Relaxed structures from a DFT study of Zn on Ga's site in free-standing monolayer GaS

They can include metastable forms and reference structures, such as a clean host or a free molecule. Learned potentials proposed many of the starting structures, and made any amorphous part.

A slab (Ga71S72Zn, charge -2, net moment 1 μB), relaxed in r2SCAN+rVV10:
144
Lattice="21.4627 0 0 -10.7314 18.5873 0 0 0 21" pbc="T T F"
S 0.002 2.06 8.158
S 3.566 2.06 8.205
S 7.149 2.066 8.177
S 10.734 2.067 8.177
S 14.314 2.067 8.175
S 17.898 2.062 8.203
S -1.789 5.16 8.186
S 1.787 5.162 8.192
S 5.363 5.159 8.179
S 8.943 5.164 8.18
S 12.519 5.163 8.172
S 16.099 5.163 8.178
S -3.578 8.261 8.169
S 0.001 8.264 8.176
S 3.577 8.261 8.173
S 7.157 8.263 8.179
S 10.73 8.261 8.173
S 14.31 8.262 8.176
S -5.366 11.359 8.169
S -1.787 11.36 8.171
S 1.789 11.358 8.171
S 5.369 11.362 8.174
S 8.947 11.363 8.177
S 12.521 11.361 8.178
S -7.158 14.459 8.185
S -3.575 14.456 8.175
S 0 14.457 8.17
S 3.582 14.46 8.173
S 7.161 14.461 8.187
S 10.735 14.47 8.205
S -8.947 17.559 8.156
S -5.369 17.554 8.192
S -1.789 17.555 8.17
S 1.793 17.556 8.173
S 5.373 17.558 8.186
S 8.952 17.56 8.161
Ga 12.529 3.099 9.249
Ga -5.359 9.297 9.246
Ga 1.792 9.294 9.248
Ga 0.005 12.394 9.246
Ga -1.787 15.492 9.246
Ga 1.786 15.485 9.249
Ga -0.005 18.583 9.249
Ga 7.153 0.001 9.253
Ga 14.317 0.001 9.25
Ga -1.751 3.083 9.271
Ga 1.752 3.082 9.273
Ga 5.355 3.092 9.259
Ga 8.935 3.091 9.253
Ga 16.105 3.094 9.259
Ga -3.57 6.196 9.251
Ga -0.008 6.195 9.26
Ga 3.577 6.194 9.254
Ga 7.145 6.193 9.254
Ga 10.738 6.2 9.251
Ga 14.302 6.193 9.253
Ga -1.796 9.29 9.251
Ga 5.36 9.292 9.252
Ga 8.948 9.301 9.251
Ga 12.514 9.29 9.254
Ga -7.15 12.398 9.252
Ga -3.584 12.387 9.25
Ga 3.572 12.392 9.25
Ga 7.16 12.399 9.252
Ga 10.732 12.4 9.26
Ga -8.937 15.53 9.271
Ga -5.371 15.483 9.259
Ga 5.373 15.494 9.255
Ga 8.944 15.527 9.274
Ga -7.188 18.565 9.273
Ga 7.187 18.57 9.273
Ga 0.003 0.002 9.376
Ga 7.157 -0.001 11.687
Ga 14.314 0 11.686
Ga -1.738 3.081 11.716
Ga 1.74 3.079 11.715
Ga 5.354 3.091 11.694
Ga 8.936 3.092 11.685
Ga 12.529 3.099 11.687
Ga 16.108 3.093 11.69
Ga -3.57 6.201 11.687
Ga -0.007 6.197 11.694
Ga 3.577 6.199 11.689
Ga 7.146 6.193 11.686
Ga 10.739 6.2 11.686
Ga 14.302 6.194 11.683
Ga -5.359 9.298 11.684
Ga -1.796 9.291 11.682
Ga 1.792 9.295 11.686
Ga 5.36 9.292 11.683
Ga 8.949 9.301 11.688
Ga 12.515 9.29 11.684
Ga -7.146 12.396 11.687
Ga -3.583 12.386 11.681
Ga 0.005 12.395 11.682
Ga 3.571 12.392 11.682
Ga 7.157 12.396 11.688
Ga 10.733 12.404 11.691
Ga -8.932 15.542 11.716
Ga -5.369 15.483 11.693
Ga -1.786 15.492 11.685
Ga 1.785 15.484 11.681
Ga 5.37 15.493 11.695
Ga 8.939 15.54 11.715
Ga -7.197 18.555 11.715
Ga -0.005 18.584 11.68
Ga 7.196 18.56 11.715
Zn 0.005 0.002 11.779
S 0.001 2.111 12.842
S 3.573 2.063 12.759
S 7.155 2.065 12.764
S 10.735 2.066 12.757
S 14.31 2.066 12.762
S 17.892 2.066 12.758
S -1.797 5.18 12.765
S 1.795 5.181 12.761
S 5.365 5.164 12.764
S 8.945 5.164 12.758
S 12.519 5.163 12.764
S 16.098 5.168 12.76
S -3.58 8.267 12.763
S 0.001 8.273 12.762
S 3.578 8.267 12.764
S 7.157 8.265 12.759
S 10.731 8.261 12.765
S 14.312 8.263 12.758
S -5.362 11.354 12.763
S -1.785 11.361 12.758
S 1.788 11.36 12.761
S 5.365 11.358 12.76
S 8.944 11.36 12.764
S 12.524 11.358 12.761
S -7.144 14.442 12.765
S 7.147 14.445 12.763
S -3.567 14.452 12.761
S 0 14.456 12.76
S 3.574 14.456 12.762
S 10.735 14.464 12.758
S -8.902 17.533 12.844
S 8.907 17.535 12.839
S -5.347 17.552 12.759
S -1.783 17.553 12.762
S 1.788 17.555 12.757
S 5.351 17.555 12.762

A slab (Ga71S72Zn, charge +1), relaxed in HSE06:
144
Lattice="21.5908 0 0 -10.7954 18.6982 0 0 0 21" pbc="T T F"
S 3.615 2.088 8.177
S 7.204 2.081 8.17
S 10.796 2.079 8.166
S 14.387 2.081 8.17
S 17.976 2.087 8.176
S 0 2.188 8.182
S -1.805 5.194 8.188
S 1.806 5.194 8.188
S 5.404 5.199 8.17
S 8.999 5.195 8.166
S 12.592 5.195 8.165
S 16.187 5.199 8.17
S -3.599 8.314 8.163
S 0 8.305 8.173
S 3.6 8.314 8.163
S 7.198 8.31 8.166
S 10.796 8.307 8.165
S 14.393 8.31 8.166
S -5.395 11.424 8.163
S -1.799 11.427 8.168
S 1.8 11.427 8.168
S 5.395 11.424 8.163
S 8.996 11.419 8.17
S 12.595 11.419 8.17
S -7.199 14.537 8.188
S -3.603 14.546 8.173
S 0 14.543 8.168
S 3.603 14.546 8.173
S 7.2 14.537 8.188
S 10.795 14.524 8.177
S -8.899 17.604 8.181
S 8.901 17.604 8.182
S -5.394 17.665 8.188
S -1.796 17.658 8.163
S 1.796 17.658 8.163
S 5.394 17.665 8.188
Ga 0.001 0 8.367
Ga 7.223 0.006 9.241
Ga 10.796 0.003 9.233
Ga 14.368 0.006 9.24
Ga 5.434 3.137 9.247
Ga 9.006 3.124 9.237
Ga 12.585 3.124 9.236
Ga 16.157 3.137 9.247
Ga 7.209 6.238 9.236
Ga 10.796 6.233 9.235
Ga 14.383 6.238 9.236
Ga 3.617 6.252 9.24
Ga 17.974 6.252 9.24
Ga 5.4 9.348 9.233
Ga 8.998 9.337 9.236
Ga 12.594 9.337 9.237
Ga 16.191 9.348 9.233
Ga -1.801 9.351 9.236
Ga 1.801 9.351 9.235
Ga 7.19 12.44 9.24
Ga 10.795 12.424 9.247
Ga 14.402 12.44 9.241
Ga -3.597 12.463 9.236
Ga 0 12.465 9.235
Ga 3.598 12.463 9.235
Ga -1.796 15.582 9.236
Ga 1.797 15.582 9.236
Ga 3.681 0.057 9.295
Ga 17.911 0.057 9.295
Ga 1.889 3.159 9.295
Ga 19.702 3.159 9.295
Ga 0 6.243 9.254
Ga 9.004 15.483 9.295
Ga 12.587 15.483 9.294
Ga -5.389 15.577 9.254
Ga 5.389 15.577 9.254
Ga 7.224 0.004 11.702
Ga 10.795 0.002 11.696
Ga 14.366 0.004 11.701
Ga 5.42 3.129 11.713
Ga 9.005 3.123 11.699
Ga 12.586 3.123 11.699
Ga 16.171 3.129 11.713
Ga 0 6.247 11.713
Ga 7.207 6.236 11.699
Ga 10.796 6.233 11.698
Ga 14.384 6.237 11.699
Ga 3.616 6.254 11.701
Ga 17.975 6.255 11.701
Ga -5.399 9.348 11.696
Ga 5.4 9.348 11.695
Ga 8.998 9.338 11.699
Ga 12.593 9.339 11.699
Ga -1.801 9.354 11.698
Ga 1.802 9.354 11.698
Ga 7.187 12.44 11.701
Ga 10.796 12.44 11.713
Ga 14.404 12.44 11.702
Ga -3.596 12.461 11.699
Ga 0 12.465 11.696
Ga 3.596 12.461 11.698
Ga -5.385 15.575 11.714
Ga -1.794 15.582 11.699
Ga 1.794 15.582 11.698
Ga 5.385 15.574 11.713
Ga 3.638 0.015 11.752
Ga 17.953 0.014 11.752
Ga 1.832 3.143 11.752
Ga 19.759 3.143 11.752
Ga 8.989 15.541 11.752
Ga 12.602 15.54 11.752
Zn 21.587 0.002 12.672
S 3.619 2.089 12.799
S 7.208 2.08 12.769
S 10.796 2.078 12.765
S 14.383 2.08 12.769
S 17.972 2.089 12.798
S 0 2.234 12.837
S -1.817 5.227 12.773
S 1.817 5.227 12.773
S 5.406 5.203 12.769
S 9 5.196 12.767
S 12.592 5.196 12.767
S 16.185 5.203 12.769
S -3.602 8.321 12.768
S 0 8.32 12.768
S 3.603 8.321 12.768
S 7.197 8.31 12.764
S 10.796 8.307 12.767
S 14.394 8.31 12.765
S -5.391 11.418 12.769
S -1.798 11.428 12.764
S 1.798 11.427 12.763
S 5.391 11.418 12.768
S 8.993 11.416 12.769
S 12.599 11.416 12.769
S -7.177 14.512 12.774
S -3.59 14.538 12.768
S 0 14.541 12.764
S 3.59 14.538 12.768
S 7.177 14.511 12.773
S 10.796 14.52 12.798
S -8.864 17.584 12.833
S 8.859 17.581 12.837
S -5.361 17.659 12.774
S -1.788 17.658 12.769
S 1.788 17.658 12.768
S 5.36 17.658 12.773

A slab (Ga71S72Zn, net moment 1 μB), relaxed in HSE06:
144
Lattice="21.5908 0 0 -10.7954 18.6982 0 0 0 21" pbc="T T F"
S 3.599 2.079 8.204
S 7.197 2.078 8.195
S 10.796 2.078 8.188
S 14.395 2.078 8.197
S 17.992 2.078 8.206
S -1.8 5.196 8.199
S 1.8 5.197 8.199
S 5.397 5.194 8.196
S 8.996 5.194 8.188
S 12.595 5.194 8.189
S 16.194 5.193 8.197
S -3.598 8.311 8.19
S 0 8.307 8.199
S 3.598 8.312 8.19
S 7.197 8.31 8.188
S 10.796 8.31 8.187
S 14.394 8.31 8.188
S -5.396 11.426 8.188
S -1.799 11.426 8.191
S 1.799 11.427 8.191
S 5.396 11.426 8.189
S 8.996 11.427 8.195
S 12.595 11.427 8.194
S -7.195 14.541 8.195
S -3.601 14.544 8.196
S 0 14.543 8.19
S 3.601 14.544 8.198
S 7.195 14.541 8.197
S 10.795 14.542 8.203
S -5.395 17.659 8.196
S -1.798 17.659 8.188
S 1.798 17.659 8.189
S 5.395 17.659 8.198
S 0 2.095 8.282
S -8.982 17.651 8.281
S 8.982 17.651 8.281
Ga 0 0 9.246
Ga 3.641 0.018 9.299
Ga 7.204 -0.001 9.26
Ga 10.796 0.001 9.254
Ga 14.387 -0.001 9.262
Ga 17.951 0.018 9.301
Ga 1.836 3.143 9.301
Ga 5.403 3.119 9.266
Ga 8.998 3.118 9.256
Ga 12.593 3.118 9.257
Ga 16.189 3.119 9.268
Ga 19.755 3.143 9.302
Ga -3.601 6.239 9.263
Ga 0 6.233 9.272
Ga 3.601 6.239 9.262
Ga 7.199 6.234 9.256
Ga 10.796 6.233 9.254
Ga 14.392 6.234 9.257
Ga -5.398 9.349 9.255
Ga 5.399 9.349 9.255
Ga 8.997 9.347 9.256
Ga 12.595 9.347 9.255
Ga -1.8 9.35 9.259
Ga 1.801 9.35 9.259
Ga -7.193 12.46 9.259
Ga -3.598 12.464 9.257
Ga 0 12.465 9.257
Ga 3.598 12.464 9.258
Ga 7.193 12.46 9.261
Ga 10.796 12.46 9.265
Ga 8.991 15.536 9.3
Ga 12.6 15.536 9.299
Ga -5.398 15.582 9.268
Ga -1.798 15.582 9.257
Ga 1.798 15.582 9.258
Ga 5.398 15.582 9.271
Ga 10.796 0.001 11.716
Ga 5.399 3.117 11.729
Ga 8.998 3.118 11.717
Ga 12.593 3.118 11.718
Ga 16.193 3.117 11.731
Ga -3.602 6.244 11.725
Ga 0 6.237 11.736
Ga 3.602 6.244 11.724
Ga 7.2 6.234 11.717
Ga 10.796 6.233 11.715
Ga 14.392 6.234 11.718
Ga -5.398 9.349 11.716
Ga 5.398 9.349 11.716
Ga 8.997 9.346 11.717
Ga 12.594 9.347 11.717
Ga -1.801 9.352 11.72
Ga 1.801 9.352 11.72
Ga -7.189 12.457 11.721
Ga -3.596 12.463 11.718
Ga 0 12.466 11.718
Ga 3.597 12.463 11.72
Ga 7.189 12.457 11.723
Ga 10.796 12.465 11.728
Ga -5.394 15.58 11.732
Ga -1.796 15.582 11.718
Ga 1.796 15.582 11.719
Ga 5.394 15.58 11.734
Ga -3.587 18.696 11.722
Ga 3.587 18.696 11.724
Ga 3.629 0.001 11.752
Ga 17.962 0 11.754
Ga -1.815 3.142 11.755
Ga 1.815 3.142 11.754
Ga -8.981 15.555 11.751
Ga 8.982 15.555 11.752
Zn 0 0 12.009
S 3.609 2.083 12.811
S 7.204 2.078 12.784
S 10.795 2.078 12.782
S 14.387 2.078 12.786
S 17.983 2.083 12.813
S 0.001 2.162 12.783
S -1.811 5.225 12.807
S 1.811 5.224 12.806
S 5.402 5.199 12.785
S 8.998 5.195 12.782
S 12.593 5.195 12.783
S 16.19 5.199 12.787
S -3.602 8.319 12.787
S 0 8.32 12.787
S 3.602 8.319 12.787
S 7.198 8.31 12.782
S 10.796 8.309 12.782
S 14.394 8.311 12.782
S -5.392 11.42 12.785
S -1.798 11.428 12.785
S 1.798 11.428 12.786
S 5.392 11.42 12.787
S 8.994 11.421 12.784
S 12.598 11.421 12.784
S -7.176 14.518 12.803
S -3.59 14.538 12.784
S 0 14.541 12.785
S 3.59 14.538 12.786
S 7.177 14.518 12.805
S 10.796 14.532 12.81
S -8.922 17.617 12.779
S 8.923 17.617 12.781
S -5.365 17.654 12.803
S -1.79 17.658 12.785
S 1.79 17.658 12.787
S 5.366 17.654 12.806

A slab (Ga71S72Zn, net moment 1 μB), relaxed in HSE06:
144
Lattice="21.5908 0 0 -10.7954 18.6982 0 0 0 21" pbc="T T F"
S 3.601 2.079 8.201
S 7.198 2.078 8.198
S 10.796 2.078 8.193
S 14.393 2.078 8.197
S 17.99 2.079 8.201
S -1.8 5.198 8.195
S 1.801 5.198 8.196
S 5.399 5.194 8.198
S 8.997 5.194 8.193
S 12.594 5.194 8.193
S 16.193 5.194 8.197
S -3.599 8.312 8.191
S 0 8.308 8.199
S 3.599 8.312 8.191
S 7.198 8.31 8.192
S 10.796 8.31 8.193
S 14.393 8.31 8.192
S -5.396 11.425 8.192
S -1.799 11.427 8.193
S 1.799 11.427 8.192
S 5.396 11.425 8.191
S 8.996 11.426 8.198
S 12.595 11.426 8.198
S -7.194 14.54 8.197
S -3.6 14.544 8.2
S 0 14.543 8.193
S 3.6 14.544 8.199
S 7.194 14.54 8.196
S 10.796 14.54 8.202
S -5.394 17.658 8.197
S -1.797 17.659 8.192
S 1.797 17.659 8.191
S 5.394 17.658 8.196
S 0 2.098 8.272
S -8.978 17.649 8.272
S 8.979 17.649 8.272
Ga 0 0 9.227
Ga 3.641 0.019 9.298
Ga 7.204 -0.001 9.263
Ga 10.796 0.001 9.258
Ga 14.387 -0.001 9.262
Ga 17.95 0.019 9.297
Ga 1.837 3.144 9.297
Ga 5.403 3.119 9.268
Ga 8.999 3.118 9.261
Ga 12.593 3.118 9.261
Ga 16.188 3.12 9.267
Ga 19.755 3.144 9.296
Ga -3.601 6.239 9.262
Ga 0 6.233 9.269
Ga 3.602 6.239 9.262
Ga 7.2 6.234 9.26
Ga 10.796 6.233 9.26
Ga 14.392 6.234 9.26
Ga -5.399 9.349 9.258
Ga 5.399 9.349 9.258
Ga 8.997 9.346 9.26
Ga 12.595 9.346 9.261
Ga -1.8 9.35 9.26
Ga 1.801 9.35 9.26
Ga -7.192 12.46 9.263
Ga -3.598 12.464 9.261
Ga 0 12.465 9.259
Ga 3.598 12.464 9.26
Ga 7.193 12.46 9.262
Ga 10.796 12.459 9.268
Ga 8.991 15.536 9.297
Ga 12.6 15.536 9.298
Ga -5.397 15.582 9.271
Ga -1.797 15.583 9.261
Ga 1.798 15.582 9.26
Ga 5.398 15.582 9.269
Ga 10.796 0.001 11.72
Ga 5.398 3.117 11.731
Ga 8.998 3.118 11.722
Ga 12.593 3.118 11.722
Ga 16.193 3.117 11.73
Ga -3.602 6.244 11.724
Ga 0 6.237 11.733
Ga 3.602 6.244 11.724
Ga 7.2 6.234 11.722
Ga 10.796 6.233 11.722
Ga 14.392 6.234 11.722
Ga -5.398 9.349 11.72
Ga 5.399 9.349 11.719
Ga 8.997 9.347 11.722
Ga 12.594 9.347 11.722
Ga -1.801 9.352 11.721
Ga 1.801 9.352 11.721
Ga -7.189 12.457 11.725
Ga -3.596 12.462 11.722
Ga 0 12.465 11.72
Ga 3.597 12.462 11.721
Ga 7.189 12.457 11.724
Ga 10.796 12.465 11.731
Ga -5.394 15.58 11.734
Ga -1.796 15.582 11.722
Ga 1.796 15.582 11.722
Ga 5.394 15.58 11.733
Ga -3.587 18.696 11.725
Ga 3.587 18.696 11.724
Ga 3.628 0 11.752
Ga 17.963 0 11.75
Ga -1.814 3.142 11.75
Ga 1.814 3.142 11.75
Ga -8.981 15.556 11.752
Ga 8.981 15.556 11.751
Zn 0.001 0 12.012
S 3.607 2.083 12.809
S 7.203 2.078 12.788
S 10.796 2.078 12.787
S 14.389 2.077 12.787
S 17.984 2.082 12.808
S 0 2.162 12.781
S -1.81 5.224 12.803
S 1.811 5.224 12.803
S 5.4 5.199 12.787
S 8.998 5.195 12.788
S 12.594 5.195 12.788
S 16.191 5.199 12.787
S -3.601 8.318 12.789
S 0 8.319 12.786
S 3.602 8.319 12.788
S 7.197 8.31 12.787
S 10.796 8.309 12.788
S 14.394 8.31 12.787
S -5.392 11.42 12.789
S -1.797 11.428 12.788
S 1.798 11.427 12.787
S 5.392 11.42 12.788
S 8.993 11.422 12.787
S 12.598 11.422 12.788
S -7.177 14.518 12.804
S -3.591 14.539 12.787
S 0 14.541 12.788
S 3.591 14.539 12.787
S 7.177 14.518 12.804
S 10.795 14.533 12.809
S -8.923 17.617 12.782
S 8.923 17.617 12.781
S -5.366 17.655 12.804
S -1.79 17.658 12.789
S 1.791 17.658 12.789
S 5.367 17.654 12.803

A slab (Ga71S72Zn, charge -1), relaxed in HSE06:
144
Lattice="21.5908 0 0 -10.7954 18.6982 0 0 0 21" pbc="T T F"
S 0 2.074 8.147
S 9 17.662 8.148
S 3.585 2.07 8.196
S 7.192 2.077 8.169
S 10.796 2.077 8.169
S 14.399 2.077 8.169
S 18.005 2.07 8.196
S -1.798 5.19 8.181
S 1.798 5.19 8.18
S 5.395 5.19 8.169
S 8.995 5.193 8.168
S 12.596 5.194 8.168
S 16.196 5.19 8.169
S -3.597 8.31 8.167
S 0 8.31 8.17
S 3.598 8.31 8.167
S 7.197 8.31 8.169
S 10.796 8.312 8.168
S 14.394 8.311 8.169
S -5.397 11.428 8.167
S -1.799 11.427 8.169
S 1.799 11.427 8.169
S 5.398 11.428 8.167
S 8.998 11.432 8.169
S 12.593 11.432 8.17
S -7.2 14.547 8.181
S -3.599 14.543 8.17
S 0 14.543 8.169
S 3.599 14.543 8.17
S 7.2 14.547 8.181
S 10.796 14.559 8.197
S -9 17.662 8.15
S -5.402 17.66 8.181
S -1.8 17.659 8.167
S 1.8 17.659 8.167
S 5.402 17.66 8.181
Ga 5.383 3.108 9.241
Ga 8.99 3.112 9.232
Ga 12.601 3.113 9.232
Ga 16.208 3.108 9.241
Ga -3.592 6.228 9.236
Ga 0 6.227 9.243
Ga 3.593 6.228 9.236
Ga 7.19 6.229 9.232
Ga 10.795 6.233 9.232
Ga 14.4 6.229 9.232
Ga -1.798 9.347 9.234
Ga 1.799 9.347 9.234
Ga -5.395 9.351 9.231
Ga 5.395 9.351 9.231
Ga 8.996 9.357 9.232
Ga 12.595 9.357 9.232
Ga -7.198 12.473 9.236
Ga -3.6 12.467 9.234
Ga 0 12.466 9.234
Ga 3.6 12.467 9.234
Ga 7.198 12.473 9.236
Ga 10.795 12.483 9.241
Ga -5.403 15.585 9.243
Ga -1.801 15.582 9.234
Ga 1.802 15.582 9.234
Ga 5.403 15.585 9.243
Ga -3.606 18.695 9.236
Ga 0 18.695 9.231
Ga 3.606 18.696 9.236
Ga -1.763 3.097 9.257
Ga 1.763 3.097 9.256
Ga -8.995 15.622 9.258
Ga 8.995 15.623 9.257
Ga -7.231 18.677 9.258
Ga 7.232 18.677 9.257
Ga -0.001 0.001 9.36
Ga -1.75 3.096 11.726
Ga 1.75 3.096 11.725
Ga 5.381 3.106 11.699
Ga 8.99 3.113 11.693
Ga 12.601 3.113 11.693
Ga 16.21 3.106 11.699
Ga -3.594 6.233 11.695
Ga 0 6.23 11.705
Ga 3.594 6.232 11.695
Ga 7.191 6.229 11.693
Ga 10.795 6.233 11.692
Ga 14.4 6.229 11.693
Ga -1.799 9.348 11.696
Ga 1.799 9.348 11.695
Ga -5.395 9.351 11.692
Ga 5.395 9.351 11.692
Ga 8.996 9.356 11.693
Ga 12.595 9.356 11.693
Ga -7.195 12.47 11.695
Ga -3.599 12.466 11.695
Ga 0 12.465 11.695
Ga 3.599 12.466 11.696
Ga 7.195 12.47 11.695
Ga 10.796 12.486 11.699
Ga -8.988 15.635 11.727
Ga -5.4 15.583 11.705
Ga -1.8 15.582 11.695
Ga 1.8 15.582 11.695
Ga 5.4 15.583 11.705
Ga 8.989 15.635 11.726
Ga -7.239 18.665 11.727
Ga -3.601 18.694 11.695
Ga 0 18.695 11.692
Ga 3.601 18.695 11.695
Ga 7.239 18.665 11.726
Zn 0.001 -0.001 11.801
S 3.593 2.074 12.758
S 7.197 2.077 12.76
S 10.795 2.078 12.755
S 14.394 2.077 12.76
S 17.998 2.074 12.758
S -1.808 5.211 12.763
S 1.808 5.211 12.763
S 5.397 5.194 12.76
S 8.996 5.194 12.756
S 12.595 5.194 12.756
S 16.194 5.194 12.76
S -3.6 8.315 12.76
S 0 8.318 12.763
S 3.601 8.315 12.76
S 7.197 8.31 12.755
S 10.796 8.31 12.756
S 14.394 8.31 12.755
S -5.394 11.422 12.76
S -1.798 11.427 12.76
S 1.798 11.427 12.76
S 5.395 11.422 12.76
S 8.996 11.427 12.76
S 12.595 11.427 12.76
S -7.185 14.527 12.764
S -3.591 14.539 12.763
S 0 14.542 12.759
S 3.591 14.539 12.763
S 7.186 14.527 12.763
S 10.796 14.549 12.758
S -5.378 17.658 12.764
S -1.794 17.659 12.76
S 1.794 17.659 12.76
S 5.378 17.658 12.763
S 0 2.137 12.851
S -8.943 17.629 12.853
S 8.945 17.63 12.851

A slab (Ga71S72Zn, charge +1), relaxed in rev-vdW-DF2:
144
Lattice="21.6599 0 0 -10.83 18.7581 0 0 0 21" pbc="T T F"
S -3.611 8.34 8.148
S 3.611 8.34 8.148
S -5.413 11.46 8.148
S 5.412 11.46 8.149
S -1.802 17.715 8.148
S 1.801 17.715 8.149
S 3.629 2.095 8.157
S 7.228 2.087 8.157
S 10.83 2.085 8.151
S 14.432 2.087 8.157
S 18.031 2.095 8.158
S -0.001 2.201 8.185
S -1.812 5.212 8.172
S 1.811 5.212 8.172
S 5.422 5.216 8.157
S 9.027 5.212 8.151
S 12.632 5.212 8.151
S 16.238 5.216 8.157
S 0 8.331 8.159
S 7.221 8.336 8.151
S 10.83 8.334 8.151
S 14.439 8.336 8.151
S -1.805 11.463 8.153
S 1.805 11.463 8.153
S 9.024 11.455 8.157
S 12.636 11.455 8.157
S -7.222 14.583 8.171
S -3.615 14.592 8.159
S 0 14.589 8.153
S 3.615 14.592 8.16
S 7.222 14.583 8.173
S 10.829 14.567 8.157
S -8.925 17.658 8.183
S -5.411 17.72 8.172
S 5.41 17.721 8.173
S 8.924 17.658 8.186
Ga 0 0 8.447
Ga 10.83 0.003 9.245
Ga 9.036 3.134 9.248
Ga 12.624 3.134 9.248
Ga 7.232 6.258 9.248
Ga 10.83 6.253 9.247
Ga 14.428 6.258 9.248
Ga -1.807 9.381 9.247
Ga 1.807 9.381 9.247
Ga 5.417 9.377 9.245
Ga 9.026 9.366 9.249
Ga 12.634 9.366 9.248
Ga 16.242 9.378 9.245
Ga -3.609 12.502 9.247
Ga 0 12.505 9.246
Ga 3.608 12.502 9.248
Ga -1.802 15.632 9.247
Ga 1.802 15.632 9.248
Ga 7.246 0.006 9.252
Ga 14.413 0.006 9.253
Ga 3.698 0.061 9.307
Ga 17.961 0.061 9.31
Ga 5.451 3.147 9.258
Ga 16.209 3.147 9.259
Ga 1.902 3.172 9.309
Ga 19.757 3.172 9.309
Ga 0 6.262 9.265
Ga 3.628 6.272 9.253
Ga 18.031 6.272 9.253
Ga 7.212 12.479 9.253
Ga 10.83 12.464 9.259
Ga 14.448 12.48 9.252
Ga 9.034 15.524 9.309
Ga 12.626 15.525 9.307
Ga -5.407 15.627 9.265
Ga 5.407 15.627 9.266
Ga 7.247 0.003 11.712
Ga 10.829 0.002 11.706
Ga 14.412 0.003 11.713
Ga 5.437 3.139 11.723
Ga 9.034 3.133 11.709
Ga 12.625 3.133 11.709
Ga 16.222 3.139 11.724
Ga 0 6.266 11.724
Ga 3.626 6.274 11.712
Ga 7.231 6.257 11.709
Ga 10.83 6.253 11.708
Ga 14.429 6.257 11.709
Ga 18.033 6.275 11.712
Ga -1.808 9.384 11.708
Ga 1.807 9.384 11.708
Ga 5.417 9.378 11.706
Ga 9.026 9.367 11.709
Ga 12.633 9.367 11.709
Ga 16.242 9.378 11.706
Ga -3.607 12.501 11.708
Ga 0 12.505 11.706
Ga 3.607 12.501 11.709
Ga 7.209 12.48 11.713
Ga 10.83 12.48 11.724
Ga 14.45 12.48 11.712
Ga -5.403 15.625 11.723
Ga -1.8 15.631 11.708
Ga 1.799 15.631 11.709
Ga 5.403 15.625 11.725
Ga 3.654 0.019 11.761
Ga 18.005 0.019 11.763
Ga 1.843 3.154 11.762
Ga 19.815 3.155 11.762
Ga 9.019 15.584 11.762
Ga 12.64 15.584 11.761
Zn 21.657 -0.001 12.586
S 3.632 2.097 12.84
S 7.232 2.086 12.805
S 10.83 2.084 12.802
S 14.427 2.087 12.805
S 18.027 2.097 12.841
S -0.001 2.228 12.85
S -1.823 5.243 12.812
S 1.822 5.243 12.812
S 5.423 5.22 12.805
S 9.028 5.212 12.804
S 12.631 5.212 12.804
S 16.236 5.22 12.805
S -3.614 8.348 12.805
S 0 8.346 12.804
S 3.614 8.347 12.805
S 7.22 8.337 12.802
S 10.83 8.333 12.804
S 14.44 8.337 12.802
S -5.408 11.455 12.805
S -1.804 11.464 12.8
S 1.803 11.464 12.8
S 5.407 11.454 12.805
S 9.021 11.451 12.805
S 12.639 11.452 12.805
S -7.201 14.559 12.812
S -3.602 14.585 12.804
S -0.001 14.588 12.8
S 3.601 14.585 12.804
S 7.2 14.558 12.812
S 10.83 14.565 12.84
S -8.901 17.644 12.847
S -5.379 17.715 12.811
S -1.794 17.714 12.805
S 1.793 17.714 12.806
S 5.377 17.715 12.813
S 8.897 17.642 12.852
